Relaxed point defects in Mo5AlGe2 (I4/mcm)

Each is one defect in a periodic cell, named by the atoms that it adds and removes. Nearby atoms may have rearranged, and its site needn't be the most stable one. Unless it was free, the lattice is the bulk crystal's, which may come from another functional.

One Mo vacancy (Al6Ge12Mo29), relaxed in r2SCAN:
47
Lattice="0 9.8454 0 -9.8454 0 0 4.9227 -4.9227 7.4562" pbc="T T T"
Mo -2.266 0.792 0.01
Mo -4.13 2.657 0.01
Mo -5.715 7.188 0.01
Mo -7.58 9.053 0.01
Ge -1.564 3.359 0.175
Ge -8.281 6.487 0.175
Mo -4.923 0 1.243
Al 0 0 1.243
Al -4.923 4.923 1.243
Ge -8.281 3.359 2.311
Ge -1.564 6.487 2.311
Ge -6.562 -1.64 2.505
Mo -2.266 -0.792 2.475
Mo -7.58 0.792 2.475
Ge -3.283 1.64 2.505
Mo -0.747 2.258 2.512
Mo -5.715 2.657 2.475
Mo -2.664 4.175 2.512
Mo -7.181 5.67 2.512
Mo -4.13 7.188 2.475
Mo 0.747 7.587 2.512
Mo 0 4.923 3.644
Al 0 0 3.734
Al -4.923 4.923 3.734
Mo -4.923 0 3.79
Ge 1.647 -3.275 4.976
Mo -5.69 -2.654 4.976
Mo -0.767 -2.268 4.965
Ge -3.275 -1.647 4.966
Mo 2.268 -0.767 4.976
Mo -2.268 0.767 4.976
Ge 3.275 1.647 4.966
Mo 0.767 2.268 4.965
Mo -4.156 2.654 4.976
Ge -1.647 3.275 4.976
Mo 2.654 4.156 4.965
Mo -2.654 5.69 4.965
Al 0 0 6.208
Al -4.923 4.923 6.208
Mo 0 4.923 6.152
Mo -4.923 0 6.297
Ge -1.64 -3.283 7.436
Mo -4.175 -2.664 7.429
Mo -2.258 -0.747 7.429
Mo 2.258 0.747 7.429
Mo 4.175 2.664 7.429
Ge 1.64 3.283 7.436
